Relaxed structures: amorphous Zr59Hf27Y14 oxynitride with 50% N

A learned potential made each cell by melting and quenching, and DFT then relaxed it at 0 K.

A cell of the glass, with its volume free (Hf10N30O30Y6Zr23), relaxed in r2SCAN+rVV10:
99
Lattice="10.9905 0 0 0 10.9905 0 0 0 10.9905" pbc="T T T"
O 8.156 1.736 0.083
O 0.023 2.415 0.071
N 5.676 3.52 0.104
O 8.925 4.618 0.186
N 10.231 10.631 0.444
O 4.688 0.961 0.546
Hf 9.998 6.414 0.636
Zr 6.96 5.289 0.653
Zr 3.923 7.144 0.773
Hf 0.935 8.894 0.858
Zr 0.949 0.913 1.11
N 7.062 10.152 1.143
O 4.007 9.57 1.397
Zr 8.747 0.387 1.592
N 5.947 6.986 1.584
Zr 9.837 3.448 1.739
Y 4.166 3.22 1.854
N 2.132 7.576 1.965
O 10.336 8.048 2.008
O 2.369 1.901 2.126
N 3.758 5.45 2.117
Y 7.887 8.187 2.139
Hf 5.405 10.944 2.134
O 6.178 4.345 2.419
N 8.712 5.835 2.453
O 1.214 10.145 2.496
O 10.691 1.517 2.603
N 0.416 4.304 2.635
N 8.4 2.16 2.977
N 5.339 1.81 3.231
Zr 2.031 5.596 3.244
Zr 3.029 9.114 3.272
O 9.023 10.191 3.302
Zr 5.428 6.153 3.406
Hf 1.205 2.52 3.791
Zr 6.834 3.081 3.832
N 4.643 10.314 3.935
Zr 10.77 9.119 3.963
N 2.794 3.75 4.235
O 7.072 7.639 4.158
N 4.135 7.596 4.256
Zr 8.52 6.091 4.456
Zr 9.07 0.91 4.709
Hf 4.107 1.194 4.796
O 1.688 8.872 4.834
N 2.114 0.889 4.881
N 6.729 4.951 4.945
N 9.882 7.696 5.112
N 10.625 2.183 5.376
N 1.887 6.003 5.37
Y 5.824 9.078 5.385
O 10.463 10.491 5.489
O 9.92 4.977 5.593
N 7.776 2.248 5.928
O 7.663 10.469 5.856
Zr 2.89 7.676 6.011
O 4.474 2.8 6.174
Zr 2.809 4.327 6.292
O 5.003 0.318 6.46
Zr 0.929 0.833 6.482
Zr 0.047 6.503 6.484
Hf 9.415 3.352 6.652
Zr 6.165 4.168 6.858
O 4.579 8.305 6.987
Y 9.114 9.127 7.07
O 2.013 2.573 7.221
Zr 6.79 0.823 7.291
N 4.463 5.308 7.316
O 8.065 4.635 7.591
N 1.571 7.879 7.657
Hf 3.808 1.586 7.937
O 1.256 5.084 7.857
N 9.89 7.18 7.972
N 2.483 10.959 7.97
O 10.663 10.49 8.099
O 10.306 2.513 8.233
N 7.161 7.976 8.15
N 5.93 2.592 8.397
Hf 5.187 7.187 8.568
Zr 8.245 6.363 8.837
Hf 1.317 9.588 8.776
N 7.771 10.857 8.844
O 5.047 0.352 9.148
Y 1.035 3.43 9.317
Zr 1.55 6.593 9.386
O 3.192 2.785 9.529
Zr 4.646 4.357 9.548
Y 9.643 0.892 9.6
N 6.303 5.657 9.564
N 3.487 6.045 9.989
Zr 7.175 9.135 10.027
N 5.173 8.593 10.097
Hf 6.254 1.741 10.326
O 2.473 8.471 10.267
O 0.095 7.791 10.402
Zr 3.908 10.203 10.373
O 0.443 5.262 10.516
O 1.816 10.685 10.695
N 8.309 7.346 10.835

A cell of the glass, with its volume free (Hf11N31O31Y5Zr24), relaxed in r2SCAN+rVV10:
102
Lattice="11.032 0 0 0 11.032 0 0 0 11.032" pbc="T T T"
Zr 4.114 10.5 0.028
N 8.277 0.331 0.11
Hf 6.631 1.663 0.066
Zr 0.263 9.171 0.547
Zr 9.017 4.098 0.718
N 3.431 6.086 0.695
N 1.912 3.686 0.89
Zr 4.052 3.954 0.915
Zr 9.967 1.255 1.088
Zr 1.474 5.733 1.2
Hf 5.448 6.939 1.214
N 5.787 0.187 1.253
N 9.544 6.001 1.398
O 7.35 7.973 1.487
N 7.395 2.998 1.554
O 1.42 7.803 1.631
Hf 7.684 10.049 1.689
N 9.816 9.275 2.026
O 3.26 10.404 1.961
O 0.629 0.874 2.2
N 10.182 3.17 2.222
N 4.227 2.455 2.33
N 5.282 5.091 2.309
O 8.744 0.528 2.704
Hf 4.697 0.441 2.958
Y 1.572 2.734 3.095
Zr 6.078 3.284 3.111
N 4.782 7.655 3.103
Y 2.665 8.72 3.238
O 2.238 5.246 3.315
Y 9.207 7.247 3.283
N 6.58 10.119 3.443
Y 10.67 10.664 3.69
Hf 4.23 5.856 4.007
Hf 9.522 3.426 4.13
Zr 7.527 0.663 4.42
O 8.566 5.259 4.387
N 5.583 1.544 4.489
O 10.999 7.155 4.579
Zr 5.78 8.7 4.571
O 1.295 9.656 4.642
O 7.611 2.801 4.669
O 4.078 9.885 4.738
O 9.721 1.363 4.906
N 0.314 3.832 4.915
O 2.779 7.168 4.911
O 5.586 4.444 4.965
O 7.566 7.596 4.995
N 2.188 1.664 5.066
Hf 1.192 5.693 5.14
O 9.759 9.584 5.412
O 5.135 6.793 5.68
Zr 7.117 5.656 5.829
Zr 3.262 0.347 6.094
O 2.639 4.505 6.125
Hf 6.01 2.796 6.222
Zr 0.427 8.675 6.231
N 7.559 10.762 6.221
Zr 1.325 2.802 6.609
Zr 9.555 0.439 6.737
Zr 3.562 7.932 6.745
Y 8.288 8.509 6.877
N 4.983 1.205 7.09
O 1.537 6.878 7.05
O 2.305 9.516 7.089
N 7.697 3.919 7.18
O 10.017 7.361 7.165
O 5.285 9.096 7.233
O 10.607 2.061 7.488
O 10.963 4.575 7.732
O 7.003 6.561 7.672
N 2.323 1.138 7.796
N 4.994 3.888 7.831
N 10.644 10.061 7.807
Zr 3.287 4.977 7.949
Zr 6.372 10.854 7.977
O 8.373 0.863 8.399
Zr 9.362 3.441 8.466
N 3.935 6.941 8.523
Zr 10.795 6.319 8.696
Hf 4.08 2.022 8.802
N 2.331 3.532 8.927
Zr 1.376 10.662 8.88
Zr 6.643 4.644 9.05
N 7.468 9.185 8.973
Zr 5.923 7.811 9.117
N 9.157 5.391 9.625
Zr 9.214 10.326 9.602
N 5.363 0.568 9.676
O 7.773 3.179 9.913
O 1.22 6.33 10.184
N 10.071 8.326 10.177
Hf 2.984 7.528 10.266
N 2.205 9.393 10.265
O 2.825 1.133 10.43
Hf 1.36 2.516 10.39
O 5.168 3.257 10.397
N 6.534 6.261 10.449
N 0.01 0.14 10.523
O 10.328 2.837 10.517
N 4.804 8.47 10.826
Zr 8.615 7.056 10.939

A cell of the glass, with its volume free (Hf11N30O30Y6Zr22), relaxed in r2SCAN+rVV10:
99
Lattice="10.9757 0 0 0 10.9757 0 0 0 10.9757" pbc="T T T"
O 4.203 4.08 0.042
O 8.816 2.195 0.054
O 10.83 6.882 0.11
O 7.206 4.52 0.181
O 4.748 9.219 0.189
N 0.815 1.635 0.466
Zr 5.632 5.733 0.458
N 7.063 7.26 0.624
Zr 2.575 3.028 0.861
O 9.797 4.42 0.94
Zr 5.218 1.106 1.175
O 6.865 10.721 1.246
Zr 0.256 8.5 1.403
Hf 3.148 9.018 1.456
Zr 0.51 5.423 1.585
Zr 6.245 8.76 1.644
Hf 8.149 3.402 1.797
O 2.086 7.268 1.843
Zr 10.951 0.623 2.031
N 9.73 9.829 1.987
N 2.29 4.648 2.349
N 1.575 10.143 2.31
N 6.397 2.285 2.431
O 4.324 10.594 2.396
N 5.314 5.35 2.598
O 9.214 1.785 2.74
N 3.491 2.22 2.659
N 4.583 7.99 2.818
N 10.431 7.064 2.863
Hf 3.316 6.246 3.275
Hf 4.994 3.476 3.365
N 8.214 4.584 3.419
Y 7.406 0.448 3.46
O 10.95 4.131 3.468
O 7.184 9.096 3.464
Zr 2.794 0.427 3.578
O 0.86 1.522 3.632
Hf 9.24 8.529 3.692
Zr 1.915 3.445 4.058
Hf 6.7 5.746 4.225
Zr 9.779 5.619 4.404
Zr 9.793 2.481 4.653
O 2.15 7.211 4.75
N 3.407 4.694 4.756
N 8.312 7.025 4.822
Zr 5.137 8.828 4.779
N 3.245 9.822 5.009
O 5.963 10.669 5.056
N 5.979 3.949 5.194
O 10.464 9.031 5.208
N 8.113 1.408 5.353
N 3.078 1.855 5.45
O 5.594 6.954 5.617
Hf 1.441 9.1 5.861
O 10.757 1.416 6.003
N 9.06 3.978 6.014
N 1.07 3.956 6.067
Hf 1.976 5.978 6.344
O 10.644 6.254 6.291
Hf 7.313 2.929 6.445
Zr 4.234 3.473 6.433
Zr 3.737 0.058 6.664
Y 9.045 7.835 6.908
Hf 1.521 2.087 6.959
O 5.245 9.294 7.013
O 8.642 9.991 6.982
Zr 6.798 10.902 6.999
N 5.402 1.506 7.092
N 1.587 10.906 7.17
O 3.722 5.393 7.254
Zr 10.45 4.494 7.438
N 1.838 7.91 7.383
Zr 9.802 0.578 7.593
Zr 5.764 6.076 7.747
N 6.116 4.028 8.118
N 8.094 1.585 8.187
O 7.613 6.717 8.189
N 3.051 2.825 8.251
O 0.059 2.553 8.414
O 1.134 5.619 8.413
N 3.839 10.722 8.814
O 9.968 7.828 8.874
Zr 4.581 1.685 9.117
Hf 4.975 9.071 9.141
O 6.724 9.992 9.05
O 9.268 4.413 9.187
Zr 0.901 7.6 9.212
Y 3.046 4.886 9.321
O 10.243 10.922 9.429
Zr 7.419 3.148 9.516
N 4.84 6.699 9.501
Y 1.674 0.048 9.734
Y 8.756 6.391 10.258
Y 8.108 0.165 10.378
N 6.211 1.726 10.397
Zr 10.665 3.094 10.445
N 1.704 8.96 10.665
N 1.287 4.347 10.837
O 3.496 1.308 10.949

A cell of the glass, with its volume free (Hf11N31O31Y5Zr24), relaxed in r2SCAN+rVV10:
102
Lattice="11.0885 0 0 0 11.0885 0 0 0 11.0885" pbc="T T T"
O 3.199 10.658 0.029
O 5.715 9.865 0.078
Zr 10.49 8.591 0.172
O 4.575 2.889 0.387
O 6.933 7.137 0.746
O 6.788 1.304 0.813
Zr 2.818 3.784 0.959
O 6.988 4.217 1.036
N 3.528 7.93 1.104
Hf 8.072 10.856 1.08
Y 4.701 0.819 1.228
Zr 8.517 5.791 1.161
O 1.764 5.713 1.516
N 4.536 5.228 1.567
Zr 5.594 8.429 1.592
O 0.56 8.682 1.822
N 10.656 2.945 1.854
Zr 2.461 9.568 1.996
O 2.418 0.491 2.327
O 7.198 9.528 2.445
N 9.375 11.048 2.574
N 9.958 6.006 2.697
O 4.469 10.052 2.676
Hf 5.693 4.086 2.827
N 2.341 3.45 2.912
Zr 3.433 6.336 2.905
Hf 0.526 4.424 2.991
O 7.085 5.671 3.195
N 5.012 2.059 3.285
Zr 9.765 1.822 3.386
Hf 0.229 7.521 3.484
O 5.111 7.663 3.462
N 7.836 2.841 3.622
Zr 2.993 1.751 3.85
N 2.386 8.304 3.784
Hf 8.456 9.768 4.048
Zr 8.711 4.725 4.094
N 4.589 5.15 4.338
N 1.184 5.934 4.544
N 10.483 3.689 4.596
N 10.268 8.794 4.647
Hf 6.524 1.675 4.74
Zr 4.115 9.528 4.661
O 10.821 0.955 5.009
Zr 6.349 6.746 4.992
O 7.96 0.269 5.157
N 2.649 10.922 5.265
N 7.34 8.549 5.405
Zr 0.563 10.264 5.568
O 5.277 11.082 5.566
O 3.429 2.463 5.676
N 8.361 5.817 5.704
Zr 2.39 6.961 5.866
O 4.315 7.974 6.073
Zr 4.509 4.208 6.202
N 6.396 2.951 6.339
Zr 0.034 4.704 6.311
O 1.553 8.6 6.535
Y 9.228 7.784 6.643
N 5.858 5.754 6.804
Zr 3.656 0.798 6.955
O 1.027 3.156 7.016
Y 10.191 1.853 7.082
Y 6.896 10.191 7.08
N 3.093 5.524 7.199
O 11.075 6.525 7.424
N 10.801 10.368 7.406
Hf 7.697 4.851 7.46
N 9.634 4.082 7.705
Zr 4.686 6.977 7.996
O 4.111 2.693 8.059
N 8.132 0.994 8.218
Zr 6.28 2.03 8.19
N 5.231 0.214 8.275
O 8.501 9.174 8.257
N 2.57 10.785 8.443
N 8.316 6.495 8.45
O 5.86 8.686 8.501
Zr 1.271 8.996 8.496
Y 2.317 3.764 8.682
O 11.029 1.485 9.167
Zr 10.178 5.746 9.243
N 3.169 8.106 9.159
Hf 9.542 10.842 9.184
N 6.707 3.655 9.407
Hf 4.387 9.873 9.505
O 5.748 6.447 9.665
Zr 7.567 7.883 9.756
O 0.595 4.533 9.915
O 0.658 7.416 9.957
Hf 1.672 0.501 10.064
O 3.374 5.105 10.209
N 0.352 10.047 10.169
N 1.845 2.42 10.827
O 9.257 4.252 10.823
Zr 5.433 4.813 10.753
Zr 2.503 6.878 10.763
N 9.341 6.922 10.826
N 8.731 9.568 10.764
O 9.26 1.285 10.938
Zr 7.791 2.752 10.881
Hf 10.881 2.838 10.867

A cell of the glass, with its volume free (Hf10N30O30Y6Zr23), relaxed in r2SCAN+rVV10:
99
Lattice="11.0422 0 0 0 11.0422 0 0 0 11.0422" pbc="T T T"
O 3.574 3.809 0.038
O 7.106 9.115 0.029
N 8.471 1.232 0.126
O 1.277 7.341 0.165
O 2.629 0.692 0.444
N 0.816 4.571 0.382
Y 5.559 7.433 0.438
Zr 9.079 8.719 0.373
Hf 6.399 0.886 0.505
O 9.11 4.221 0.815
O 4.924 10.471 0.837
Zr 2.543 5.494 0.908
O 0.106 1.981 1.317
Hf 5.205 3.745 1.668
N 6.35 5.523 1.655
O 10.352 9.564 1.716
Zr 8.383 5.881 1.785
Hf 10.795 3.745 1.991
O 5.039 1.734 2.097
Zr 0.835 8.112 2.147
Zr 3.473 0.14 2.206
Y 9.575 0.736 2.241
O 8.111 7.923 2.256
O 7.304 0.439 2.437
O 5.137 7.873 2.449
O 3.492 4.474 2.5
O 10.396 6.547 2.486
N 2.39 9.427 2.738
O 2.314 6.711 2.75
Y 6.659 9.441 2.998
O 9.268 2.965 3.166
O 2.179 1.05 3.447
O 0.928 3.779 3.624
N 6.093 3.601 3.804
Hf 3.7 8.071 3.815
O 8.233 5.759 3.879
N 4.89 10.615 3.912
Hf 6.114 1.483 3.987
Zr 6.016 5.842 4.033
O 10.775 0.384 4.106
Zr 9.463 7.798 4.11
Hf 2.43 5.095 4.218
N 0.347 8.384 4.274
N 8.452 9.659 4.53
Hf 1.374 10.246 4.464
Zr 8.25 3.658 4.751
N 4.101 6.169 4.863
O 5.982 8.019 4.894
Hf 1.387 2.182 4.989
N 7.876 1.608 5.302
N 2.941 8.932 5.556
Hf 9.466 0.3 5.711
N 2.757 3.626 5.688
O 1.278 5.977 5.691
Zr 4.193 10.788 5.826
N 5.211 1.586 5.872
N 2.294 0.558 5.97
N 6.502 5.173 5.997
Zr 4.971 3.675 6.203
O 9.045 7.594 6.163
Zr 7.294 8.946 6.162
O 9.392 4.29 6.255
N 10.909 1.804 6.357
Zr 1.376 7.914 6.39
N 0.186 9.776 6.729
O 5.762 10.148 7.03
Y 4.86 6.849 7.065
Zr 6.766 1.149 7.404
Zr 2.182 4.929 7.353
Y 8.218 5.833 7.351
N 8.41 10.45 7.427
Zr 1.317 0.372 7.807
Zr 10.183 3.068 7.838
N 2.598 6.982 7.841
O 6.064 3.003 7.902
N 4.134 4.685 7.938
N 6.929 7.71 7.896
Hf 9.837 8.813 7.865
O 10.738 7.039 8.348
N 8.459 2.077 8.441
O 0.792 4.266 8.648
N 3.139 1.689 8.936
N 2.207 9.927 8.99
N 9.108 4.659 9.111
Zr 6.402 9.407 9.099
N 0.053 1.494 9.155
Zr 4.578 3.113 9.338
N 5.935 0.45 9.43
Zr 9.353 0.495 9.451
Zr 2.623 7.989 9.601
N 4.603 8.752 9.598
N 9.79 9.512 9.74
Zr 10.627 5.669 9.945
Zr 3.753 10.949 9.936
Zr 8.099 3.19 10.31
Y 1.54 2.427 10.604
O 3.761 6.539 10.781
N 6.153 2.927 10.96
O 9.147 6.782 11.014

A cell of the glass, with its volume free (Hf11N31O31Y5Zr24), relaxed in r2SCAN+rVV10:
102
Lattice="11.1117 0 0 0 11.1117 0 0 0 11.1117" pbc="T T T"
N 7.387 2.405 0.026
N 2.966 9.211 0.005
N 0.761 0.595 0.224
Y 4.811 5.876 0.355
Hf 5.057 9.249 0.386
Zr 5.602 1.276 0.5
O 7.013 8.381 0.612
Zr 1.223 4.881 0.703
N 9.137 10.64 1.043
Zr 7.965 4.144 1.282
Y 2.591 1.935 1.406
O 0.35 8.802 1.401
Zr 2.242 7.903 1.527
O 4.409 7.749 1.683
Zr 10.094 6.924 1.78
N 5.796 10.673 1.772
O 6.39 5.366 1.908
N 4.743 2.147 2.175
Hf 7.708 9.519 2.233
Zr 10.848 0.14 2.256
O 1.437 3.552 2.301
N 0.888 6.29 2.392
N 9.116 5.278 2.544
N 3.732 5.301 2.578
O 1.796 0.363 2.674
O 7.3 3.166 2.992
N 8.939 7.977 3.054
Zr 5.316 3.917 3.19
O 9.991 1.594 3.326
Zr 5.787 0.691 3.512
O 6.198 8.171 3.576
Hf 1.843 5.009 3.681
Hf 4.448 7.052 3.703
O 2.689 8.428 3.705
Zr 7.63 6.402 3.773
O 10.641 10.168 3.959
N 7.509 10.599 4.025
Y 9.513 3.724 4.21
Zr 2.578 10.55 4.217
N 4.524 10.689 4.541
O 5.726 5.693 4.576
Zr 9.238 0.464 4.968
N 4.916 3.114 5.064
N 0.626 4.169 5.236
N 2.993 5.984 5.173
Y 9.837 8.27 5.173
N 8.604 5.447 5.306
O 2.384 1.214 5.401
Hf 6.322 9.322 5.431
N 8.23 2.252 5.646
O 7.67 7.783 5.693
O 4.511 8.302 5.831
Hf 2.353 7.86 5.853
O 0.479 7.141 5.962
O 1.933 9.846 6.088
Zr 4.391 4.788 6.267
O 6.427 0.084 6.352
N 10.64 1.252 6.4
Zr 6.265 2.227 6.377
Zr 1.136 2.474 6.369
O 9.45 9.991 6.416
Hf 1.097 5.331 7.026
Hf 7.546 5.827 6.985
Hf 3.083 0.274 7.087
O 5.534 6.326 7.287
N 2.755 4.065 7.443
O 6.176 4.05 7.352
Zr 9.215 2.547 7.489
N 4.553 1.575 7.698
N 2.704 7.196 7.801
O 6.426 9.089 7.823
O 0.071 3.627 7.883
Zr 10.587 10.747 7.916
Zr 4.68 7.943 8.026
Zr 5.86 0.004 8.342
N 8.571 4.42 8.286
O 3.948 10.005 8.322
N 1.83 1.226 8.363
N 7.3 1.725 8.429
O 8.254 7.043 8.488
O 0.186 6.271 8.721
N 9.879 1.249 9.033
Zr 3.49 2.793 9.045
N 0.724 9.506 9.213
N 9.046 9.881 9.31
Hf 6.899 3.617 9.381
Zr 1.618 7.594 9.428
Hf 9.487 5.697 9.636
Zr 7.545 8.572 9.67
Y 0.255 2.527 9.927
O 4.954 4.01 9.982
O 5.265 7.671 9.984
Zr 2.225 10.876 10.141
Zr 8.304 0.656 10.223
N 6.441 10.583 10.253
N 3.83 1.136 10.618
O 7.577 5.19 10.622
O 2.159 3.391 10.694
Zr 10.436 9.518 10.839
O 9.629 7.524 10.877
N 10.46 4.502 11.058
N 2.346 6.478 11.058
